Relaxed crystal structures

CsLiCdTe2 (I-4m2), relaxed in r2SCAN+rVV10:
{"group": "I-4m2", "cell": {"a": 4.621, "c": 15.609}, "sites": [["Cs", "2a", 0, 0, 0], ["Li", "2c", 0, 0.5, 0.25], ["Cd", "2d", 0, 0.5, 0.75], ["Te", "4e", 0, 0, 0.3572]]}

KLiHgTe2 (I-4m2), relaxed in r2SCAN+rVV10:
{"group": "I-4m2", "cell": {"a": 4.498, "c": 15.03}, "sites": [["K", "2a", 0, 0, 0], ["Li", "2c", 0, 0.5, 0.25], ["Hg", "2d", 0, 0.5, 0.75], ["Te", "4e", 0, 0, 0.3674]]}

RbLiZnTe2 (I-4m2), relaxed in r2SCAN+rVV10:
{"group": "I-4m2", "cell": {"a": 4.401, "c": 15.033}, "sites": [["Rb", "2a", 0, 0, 0], ["Li", "2c", 0, 0.5, 0.25], ["Zn", "2d", 0, 0.5, 0.75], ["Te", "4e", 0, 0, 0.3559]]}

RbLiCdTe2 (I-4m2), relaxed in r2SCAN+rVV10:
{"group": "I-4m2", "cell": {"a": 4.561, "c": 15.252}, "sites": [["Rb", "2a", 0, 0, 0], ["Li", "2c", 0, 0.5, 0.25], ["Cd", "2d", 0, 0.5, 0.75], ["Te", "4e", 0, 0, 0.3619]]}

CsLiHgTe2 (I-4m2), relaxed in r2SCAN+rVV10:
{"group": "I-4m2", "cell": {"a": 4.62, "c": 15.537}, "sites": [["Cs", "2a", 0, 0, 0], ["Li", "2c", 0, 0.5, 0.25], ["Hg", "2d", 0, 0.5, 0.75], ["Te", "4e", 0, 0, 0.3593]]}

RbLiHgTe2 (I-4m2), relaxed in r2SCAN+rVV10:
{"group": "I-4m2", "cell": {"a": 4.553, "c": 15.216}, "sites": [["Rb", "2a", 0, 0, 0], ["Li", "2c", 0, 0.5, 0.25], ["Hg", "2d", 0, 0.5, 0.75], ["Te", "4e", 0, 0, 0.364]]}
